Relaxed structures from a DFT study of Pt on Si's site at the Frank partial of interstitial type in Si (Fd-3m)

They can include metastable forms and reference structures, such as a clean host or a free molecule. Learned potentials proposed many of the starting structures, and made any amorphous part.

The defect in the dipole's cell (PtSi623, charge -1, net moment 1 μB), relaxed in r2SCAN:
624
Lattice="20.0514 -20.3168 -0.0005 20.2121 20.3168 -0.0013 0 0 15.3992" pbc="T T T"
Si 25.355 -12.395 0.021
Si 18.643 -9.754 0.023
Si 14.11 -9.155 0.013
Si 20.892 -9.011 0.04
Si 14.133 -6.763 0.048
Si 30.052 3.951 0.01
Si 30.045 6.442 0.02
Si 25.574 6.765 0.045
Si 18.803 9.023 0.037
Si 25.594 9.159 0.007
Si 21.054 9.767 0.018
Si 14.334 12.407 0.016
Si 25.37 -10.051 0.057
Si 27.655 -9.522 0.098
Si 27.652 -7.14 0.11
Si 20.917 -6.661 0.078
Si 29.915 -6.555 0.117
Si 23.195 -5.977 0.094
Si 16.366 -5.891 0.07
Si 29.935 -4.158 0.147
Si 23.238 -3.604 0.131
Si 16.383 -3.512 0.118
Si 25.52 -2.9 0.149
Si 11.802 -2.807 0.123
Si 18.66 -2.735 0.126
Si 21.042 2.746 0.125
Si 27.903 2.764 0.118
Si 23.322 3.519 0.115
Si 16.454 3.608 0.137
Si 23.338 5.899 0.067
Si 16.499 5.983 0.097
Si 9.776 6.561 0.13
Si 18.779 6.671 0.077
Si 12.041 7.145 0.116
Si 12.038 9.528 0.097
Si 14.322 10.062 0.055
Si 25.498 -0.485 0.249
Si 18.713 -0.364 0.189
Si 20.988 0.375 0.185
Si 14.168 2.899 0.167
Si 9.757 4.165 0.177
Si 14.177 0.479 0.28
Si 11.917 -0.292 0.427
Si 27.758 0.275 0.352
Pt 31.163 1.53 1.247
Si 8.299 -1.343 1.475
Si 6.011 -1.141 1.601
Si 35.774 -1.894 1.743
Si 33.65 -1.042 1.652
Si 5.947 1.121 1.659
Si 33.433 1.248 1.661
Si 3.836 1.952 1.742
Si 37.79 1.987 1.733
Si 22.083 18.346 1.733
Si 19.727 -19.145 1.75
Si 17.556 -15.987 1.844
Si 6.396 -4.779 1.842
Si 8.511 -3.639 1.844
Si 22.133 16.003 1.836
Si 19.936 19.16 1.75
Si 24.115 -16.065 1.872
Si 19.753 -15.2 1.86
Si 26.44 -13.254 1.945
Si 13.106 -13.129 1.897
Si 19.751 -12.867 1.903
Si 15.284 -12.189 1.904
Si 21.987 -12.141 1.922
Si 15.278 -9.84 1.936
Si 10.807 -9.572 1.9
Si 10.865 -7.195 1.892
Si 33.316 -4.723 1.892
Si 35.602 -4.208 1.866
Si 6.36 4.737 1.9
Si 33.385 4.884 1.878
Si 28.847 7.178 1.897
Si 22.204 9.025 1.946
Si 28.905 9.563 1.891
Si 24.436 9.875 1.926
Si 17.706 12.16 1.916
Si 24.444 12.235 1.888
Si 19.943 12.884 1.896
Si 26.629 13.209 1.869
Si 13.248 13.266 1.942
Si 19.935 15.217 1.852
Si 28.739 -10.441 2.027
Si 22.011 -9.805 1.962
Si 24.288 -9.177 1.983
Si 17.506 -9 1.953
Si 30.997 -7.49 2.028
Si 24.314 -6.811 2.016
Si 17.52 -6.642 1.991
Si 26.597 -6.188 2.036
Si 12.977 -6.02 1.976
Si 19.782 -5.876 2.007
Si 12.972 -3.587 2.038
Si 19.814 -3.514 2.046
Si 24.479 2.732 2.045
Si 19.888 3.529 2.045
Si 26.743 3.583 2.029
Si 31.351 3.716 2.019
Si 19.922 5.893 2.005
Si 26.73 6.016 1.97
Si 13.109 6.211 2.045
Si 22.186 6.662 1.986
Si 15.39 6.83 2.019
Si 8.693 7.497 2.04
Si 15.412 9.194 1.982
Si 17.688 9.823 1.959
Si 10.954 10.447 2.024
Si 26.644 -3.773 2.063
Si 28.93 -3.113 2.101
Si 22.101 -2.789 2.06
Si 15.229 -2.728 2.051
Si 22.13 -0.414 2.118
Si 17.573 0.426 2.121
Si 17.599 2.801 2.065
Si 10.792 3.157 2.137
Si 13.071 3.804 2.082
Si 15.307 -0.334 2.177
Si 24.397 0.338 2.16
Si 28.867 -0.642 2.328
Si 10.876 0.72 2.427
Si 30.927 0.236 3.182
Si 8.824 -0.071 3.337
Si 5.034 -1.935 3.548
Si 34.619 1.966 3.533
Si 32.486 -1.546 3.587
Si 2.879 -1.164 3.649
Si 36.776 1.182 3.639
Si 7.148 1.592 3.579
Si 20.746 -18.343 3.68
Si 36.829 -1.131 3.654
Si 2.834 1.151 3.665
Si 18.915 18.359 3.674
Si 20.828 -16 3.78
Si 23.046 -15.264 3.8
Si 16.49 -15.209 3.787
Si 16.435 -12.887 3.824
Si 23.076 -12.95 3.844
Si 18.648 -12.088 3.836
Si 11.952 -10.208 3.834
Si 9.714 -6.543 3.807
Si 5.19 -4.225 3.758
Si 9.736 -4.153 3.792
Si 32.233 -3.846 3.807
Si 7.443 3.877 3.821
Si 29.975 4.214 3.843
Si 34.541 4.255 3.793
Si 29.986 6.591 3.834
Si 32.117 7.751 3.819
Si 27.754 10.228 3.818
Si 21.058 12.109 3.825
Si 27.802 12.595 3.797
Si 23.274 12.912 3.809
Si 16.613 12.972 3.834
Si 23.232 15.235 3.766
Si 16.635 15.29 3.786
Si 18.856 16.016 3.772
Si 25.356 -12.393 3.87
Si 25.372 -10.049 3.906
Si 18.65 -9.748 3.874
Si 27.656 -9.518 3.947
Si 14.112 -9.144 3.864
Si 20.899 -9.004 3.891
Si 14.133 -6.755 3.9
Si 20.924 -6.654 3.928
Si 23.204 -5.968 3.944
Si 16.367 -5.888 3.92
Si 23.337 5.902 3.914
Si 16.499 5.983 3.947
Si 18.779 6.671 3.926
Si 25.573 6.769 3.89
Si 18.804 9.023 3.886
Si 25.594 9.162 3.853
Si 12.038 9.528 3.946
Si 21.055 9.767 3.867
Si 14.323 10.06 3.904
Si 14.335 12.404 3.864
Si 27.653 -7.135 3.958
Si 29.915 -6.549 3.964
Si 29.927 -4.15 4.001
Si 23.249 -3.593 3.979
Si 16.383 -3.509 3.969
Si 25.539 -2.888 4
Si 11.802 -2.806 3.973
Si 18.66 -2.734 3.975
Si 18.713 -0.363 4.038
Si 20.988 0.376 4.033
Si 21.042 2.747 3.973
Si 27.92 2.827 3.966
Si 14.167 2.899 4.016
Si 23.322 3.521 3.96
Si 16.454 3.608 3.987
Si 9.756 4.164 4.027
Si 9.776 6.561 3.98
Si 12.041 7.146 3.966
Si 25.551 -0.47 4.102
Si 14.175 0.479 4.13
Si 27.823 0.307 4.228
Si 11.915 -0.292 4.277
Si 8.298 -1.342 5.326
Si 31.42 1.401 5.264
Si 6.011 -1.143 5.452
Si 33.731 -1.088 5.5
Si 5.945 1.119 5.509
Si 33.698 1.177 5.463
Si 19.729 -19.145 5.599
Si 35.835 -1.935 5.582
Si 3.835 1.952 5.591
Si 37.793 1.988 5.578
Si 22.081 18.345 5.582
Si 19.932 19.159 5.597
Si 24.115 -16.065 5.722
Si 17.57 -15.988 5.704
Si 19.763 -15.2 5.715
Si 13.078 -13.182 5.736
Si 10.862 -7.186 5.747
Si 6.397 -4.78 5.691
Si 33.326 -4.716 5.732
Si 35.623 -4.235 5.714
Si 8.511 -3.639 5.694
Si 31.207 3.675 5.727
Si 6.36 4.737 5.75
Si 33.315 4.812 5.71
Si 24.445 12.235 5.738
Si 19.945 12.883 5.746
Si 26.63 13.208 5.719
Si 19.937 15.215 5.701
Si 22.134 16.002 5.685
Si 26.441 -13.254 5.795
Si 19.754 -12.868 5.756
Si 15.262 -12.213 5.751
Si 21.989 -12.143 5.774
Si 15.268 -9.856 5.785
Si 22.009 -9.807 5.813
Si 10.803 -9.558 5.757
Si 24.285 -9.182 5.834
Si 17.499 -9.008 5.802
Si 17.518 -6.647 5.841
Si 12.976 -6.016 5.828
Si 26.725 6.035 5.824
Si 22.186 6.663 5.835
Si 28.83 7.224 5.764
Si 22.205 9.026 5.795
Si 15.413 9.194 5.831
Si 28.893 9.594 5.755
Si 17.688 9.824 5.807
Si 24.437 9.875 5.776
Si 17.707 12.162 5.762
Si 13.25 13.271 5.784
Si 28.74 -10.439 5.875
Si 30.999 -7.486 5.876
Si 24.308 -6.819 5.866
Si 26.588 -6.202 5.888
Si 19.781 -5.878 5.856
Si 26.624 -3.795 5.919
Si 12.97 -3.584 5.889
Si 19.815 -3.514 5.895
Si 22.104 -2.788 5.907
Si 15.228 -2.727 5.901
Si 24.478 2.74 5.891
Si 17.6 2.802 5.914
Si 19.888 3.529 5.894
Si 26.736 3.601 5.878
Si 13.071 3.803 5.931
Si 19.922 5.893 5.854
Si 13.109 6.21 5.894
Si 15.391 6.83 5.868
Si 8.693 7.498 5.889
Si 10.955 10.45 5.873
Si 28.901 -3.149 5.964
Si 22.137 -0.412 5.959
Si 15.306 -0.333 6.027
Si 24.409 0.345 6
Si 17.572 0.426 5.97
Si 10.792 3.156 5.987
Si 28.824 -0.711 6.235
Si 10.873 0.719 6.279
Si 30.876 0.091 7.106
Si 8.82 -0.071 7.189
Si 5.035 -1.939 7.399
Si 32.537 -1.575 7.419
Si 7.141 1.591 7.432
Si 34.661 1.958 7.416
Si 20.746 -18.345 7.533
Si 2.879 -1.166 7.498
Si 36.837 -1.136 7.509
Si 2.833 1.149 7.516
Si 36.808 1.178 7.503
Si 18.923 18.356 7.529
Si 20.833 -16.002 7.634
Si 16.468 -15.216 7.629
Si 5.193 -4.231 7.611
Si 9.734 -4.149 7.645
Si 34.512 4.247 7.624
Si 23.234 15.233 7.617
Si 16.643 15.278 7.641
Si 18.861 16.013 7.622
Si 23.049 -15.266 7.653
Si 23.077 -12.951 7.695
Si 16.426 -12.894 7.67
Si 25.357 -12.394 7.721
Si 18.64 -12.093 7.684
Si 11.951 -10.221 7.68
Si 18.645 -9.752 7.723
Si 14.108 -9.15 7.712
Si 20.894 -9.008 7.74
Si 14.132 -6.759 7.749
Si 9.712 -6.537 7.662
Si 32.246 -3.863 7.655
Si 7.443 3.876 7.671
Si 29.957 4.172 7.658
Si 29.985 6.559 7.67
Si 25.567 6.774 7.746
Si 32.111 7.734 7.661
Si 18.805 9.023 7.735
Si 25.591 9.167 7.707
Si 21.057 9.767 7.718
Si 27.745 10.244 7.681
Si 21.06 12.108 7.675
Si 14.336 12.406 7.71
Si 27.798 12.607 7.656
Si 23.277 12.91 7.66
Si 16.616 12.963 7.686
Si 25.372 -10.051 7.756
Si 27.657 -9.521 7.797
Si 27.654 -7.139 7.809
Si 20.919 -6.658 7.777
Si 29.918 -6.555 7.817
Si 23.199 -5.973 7.794
Si 16.366 -5.89 7.769
Si 23.242 -3.597 7.83
Si 16.383 -3.511 7.818
Si 11.801 -2.805 7.824
Si 18.66 -2.735 7.824
Si 21.041 2.748 7.822
Si 27.897 2.816 7.813
Si 23.32 3.523 7.81
Si 16.455 3.608 7.836
Si 23.334 5.903 7.766
Si 16.5 5.983 7.796
Si 9.776 6.561 7.829
Si 18.78 6.671 7.776
Si 12.041 7.145 7.815
Si 12.038 9.527 7.794
Si 14.323 10.061 7.752
Si 29.935 -4.159 7.854
Si 25.527 -2.891 7.853
Si 18.714 -0.363 7.884
Si 20.99 0.376 7.877
Si 14.168 2.899 7.866
Si 9.756 4.164 7.876
Si 25.521 -0.47 7.959
Si 14.175 0.479 7.979
Si 11.915 -0.291 8.127
Si 27.78 0.298 8.086
Si 31.388 1.356 9.112
Si 8.294 -1.343 9.178
Si 6.006 -1.142 9.303
Si 33.67 1.155 9.304
Si 35.84 -1.94 9.434
Si 33.731 -1.108 9.357
Si 5.937 1.12 9.363
Si 3.823 1.95 9.449
Si 37.804 1.985 9.444
Si 22.085 18.345 9.433
Si 19.738 -19.146 9.459
Si 17.558 -15.989 9.547
Si 8.51 -3.639 9.548
Si 31.187 3.641 9.548
Si 22.136 16.002 9.536
Si 19.938 19.158 9.45
Si 24.116 -16.068 9.574
Si 19.753 -15.202 9.562
Si 26.44 -13.256 9.645
Si 13.07 -13.199 9.58
Si 19.749 -12.871 9.604
Si 15.253 -12.222 9.598
Si 21.985 -12.146 9.623
Si 15.263 -9.864 9.633
Si 10.803 -9.567 9.603
Si 10.863 -7.193 9.596
Si 6.396 -4.783 9.551
Si 33.328 -4.728 9.584
Si 35.624 -4.241 9.564
Si 6.36 4.735 9.6
Si 33.297 4.791 9.552
Si 28.834 7.203 9.606
Si 22.206 9.026 9.648
Si 28.896 9.578 9.602
Si 24.438 9.875 9.633
Si 17.709 12.156 9.614
Si 24.444 12.234 9.593
Si 19.946 12.882 9.596
Si 26.632 13.204 9.583
Si 13.251 13.262 9.635
Si 19.94 15.214 9.552
Si 28.739 -10.443 9.725
Si 22.006 -9.811 9.662
Si 24.282 -9.186 9.683
Si 17.493 -9.014 9.651
Si 31 -7.495 9.726
Si 24.303 -6.824 9.716
Si 17.513 -6.652 9.69
Si 26.583 -6.208 9.737
Si 12.976 -6.019 9.677
Si 19.776 -5.882 9.705
Si 12.971 -3.586 9.738
Si 19.809 -3.518 9.744
Si 24.469 2.736 9.743
Si 19.889 3.53 9.744
Si 26.726 3.593 9.731
Si 19.923 5.894 9.706
Si 26.723 6.027 9.673
Si 13.109 6.21 9.744
Si 22.188 6.663 9.69
Si 15.391 6.829 9.717
Si 8.692 7.495 9.739
Si 15.413 9.193 9.679
Si 17.689 9.821 9.657
Si 10.955 10.444 9.723
Si 26.618 -3.803 9.767
Si 28.895 -3.159 9.811
Si 22.095 -2.792 9.758
Si 15.229 -2.728 9.75
Si 22.121 -0.416 9.811
Si 17.572 0.426 9.818
Si 17.6 2.802 9.764
Si 10.792 3.157 9.836
Si 13.071 3.804 9.781
Si 15.307 -0.334 9.875
Si 24.384 0.341 9.856
Si 28.806 -0.724 10.078
Si 10.876 0.719 10.128
Si 8.823 -0.069 11.037
Si 30.858 0.071 10.959
Si 5.029 -1.933 11.252
Si 32.529 -1.586 11.273
Si 7.147 1.592 11.277
Si 34.627 1.943 11.266
Si 20.728 -18.346 11.402
Si 2.872 -1.164 11.353
Si 36.84 -1.138 11.36
Si 2.82 1.15 11.378
Si 36.783 1.176 11.354
Si 18.924 18.356 11.38
Si 20.825 -16.003 11.482
Si 23.044 -15.268 11.501
Si 16.457 -15.223 11.475
Si 23.073 -12.954 11.544
Si 16.42 -12.901 11.517
Si 18.635 -12.098 11.532
Si 11.95 -10.229 11.527
Si 9.715 -6.546 11.513
Si 5.187 -4.223 11.462
Si 9.737 -4.156 11.495
Si 32.242 -3.873 11.505
Si 7.444 3.878 11.521
Si 29.96 4.146 11.497
Si 34.5 4.235 11.467
Si 29.991 6.534 11.514
Si 32.109 7.724 11.507
Si 27.764 10.208 11.545
Si 21.057 12.109 11.527
Si 27.808 12.582 11.514
Si 23.273 12.912 11.512
Si 16.617 12.961 11.536
Si 23.229 15.235 11.47
Si 16.645 15.275 11.491
Si 18.861 16.013 11.471
Si 25.354 -12.397 11.57
Si 25.369 -10.054 11.606
Si 18.641 -9.757 11.572
Si 27.654 -9.525 11.646
Si 14.106 -9.155 11.562
Si 20.89 -9.013 11.59
Si 14.131 -6.763 11.598
Si 20.915 -6.662 11.627
Si 23.193 -5.979 11.644
Si 16.364 -5.893 11.619
Si 23.339 5.901 11.619
Si 16.499 5.984 11.647
Si 18.779 6.672 11.627
Si 25.578 6.765 11.602
Si 18.803 9.024 11.588
Si 25.597 9.157 11.561
Si 12.039 9.526 11.646
Si 21.054 9.767 11.569
Si 14.324 10.056 11.601
Si 14.338 12.399 11.559
Si 27.65 -7.145 11.659
Si 29.915 -6.564 11.664
Si 29.929 -4.171 11.7
Si 23.235 -3.603 11.679
Si 16.381 -3.513 11.668
Si 25.519 -2.902 11.701
Si 11.802 -2.807 11.674
Si 18.658 -2.736 11.674
Si 18.708 -0.365 11.735
Si 20.981 0.375 11.729
Si 21.04 2.747 11.674
Si 27.893 2.8 11.661
Si 14.168 2.899 11.716
Si 23.32 3.521 11.665
Si 16.455 3.608 11.687
Si 9.757 4.164 11.727
Si 9.776 6.56 11.68
Si 12.041 7.144 11.665
Si 25.503 -0.482 11.804
Si 14.177 0.479 11.829
Si 27.757 0.278 11.927
Si 11.917 -0.292 11.977
Si 8.299 -1.342 13.025
Si 31.341 1.29 12.973
Si 6.011 -1.141 13.151
Si 33.73 -1.113 13.208
Si 5.948 1.121 13.209
Si 33.632 1.149 13.162
Si 19.694 -19.145 13.324
Si 35.839 -1.94 13.284
Si 3.838 1.952 13.293
Si 37.745 1.982 13.316
Si 22.074 18.348 13.288
Si 19.923 19.159 13.309
Si 24.115 -16.065 13.423
Si 17.55 -15.992 13.394
Si 19.748 -15.206 13.41
Si 13.068 -13.207 13.427
Si 15.251 -12.226 13.446
Si 10.865 -7.201 13.447
Si 6.396 -4.779 13.394
Si 33.332 -4.738 13.427
Si 35.624 -4.241 13.41
Si 8.511 -3.638 13.395
Si 31.197 3.588 13.378
Si 6.36 4.737 13.45
Si 33.29 4.782 13.397
Si 24.443 12.234 13.44
Si 19.942 12.884 13.448
Si 26.628 13.209 13.423
Si 19.933 15.217 13.406
Si 22.13 16.005 13.388
Si 26.44 -13.254 13.495
Si 19.745 -12.874 13.453
Si 21.98 -12.15 13.472
Si 15.263 -9.867 13.482
Si 22.002 -9.816 13.511
Si 10.806 -9.58 13.455
Si 24.276 -9.193 13.533
Si 17.493 -9.015 13.5
Si 17.513 -6.653 13.54
Si 12.976 -6.022 13.527
Si 26.736 6.01 13.532
Si 22.186 6.662 13.538
Si 28.877 7.13 13.49
Si 22.204 9.025 13.497
Si 15.412 9.195 13.532
Si 28.917 9.529 13.475
Si 17.687 9.825 13.51
Si 24.436 9.874 13.479
Si 17.705 12.162 13.47
Si 13.253 13.256 13.482
Si 28.739 -10.441 13.576
Si 31 -7.492 13.578
Si 24.295 -6.833 13.565
Si 26.572 -6.222 13.587
Si 19.776 -5.883 13.556
Si 26.602 -3.824 13.615
Si 12.972 -3.588 13.588
Si 19.809 -3.519 13.595
Si 28.871 -3.186 13.649
Si 22.096 -2.793 13.609
Si 15.229 -2.729 13.6
Si 24.473 2.73 13.595
Si 17.599 2.801 13.615
Si 19.888 3.529 13.596
Si 26.738 3.578 13.586
Si 13.072 3.803 13.631
Si 19.922 5.893 13.555
Si 13.109 6.211 13.594
Si 15.39 6.831 13.569
Si 8.693 7.496 13.589
Si 10.954 10.446 13.574
Si 22.116 -0.417 13.659
Si 15.307 -0.334 13.727
Si 24.378 0.336 13.704
Si 17.573 0.425 13.671
Si 10.793 3.157 13.686
Si 28.784 -0.767 13.889
Si 10.877 0.719 13.977
Si 30.794 -0.024 14.817
Si 8.825 -0.07 14.887
Si 5.035 -1.935 15.098
Si 32.51 -1.609 15.102
Si 7.15 1.593 15.128
Si 20.746 -18.344 15.233
Si 2.879 -1.163 15.199
Si 36.812 -1.135 15.222
Si 2.834 1.151 15.215
Si 36.708 1.178 15.236
Si 34.526 1.956 15.152
Si 18.904 18.362 15.238
Si 20.827 -16.001 15.33
Si 16.461 -15.219 15.324
Si 5.189 -4.225 15.308
Si 9.737 -4.154 15.342
Si 32.253 -3.889 15.346
Si 34.499 4.253 15.315
Si 27.802 12.595 15.35
Si 23.231 15.235 15.317
Si 18.852 16.018 15.325
Si 23.044 -15.265 15.35
Si 23.075 -12.951 15.394
Si 16.421 -12.895 15.367
Si 18.637 -12.095 15.381
Si 11.954 -10.235 15.379
Si 9.714 -6.543 15.358
Si 7.444 3.878 15.371
Si 32.122 7.711 15.366
Si 27.752 10.227 15.374
Si 21.057 12.109 15.376
Si 23.273 12.912 15.359
Si 16.611 12.972 15.392
Si 16.632 15.29 15.351
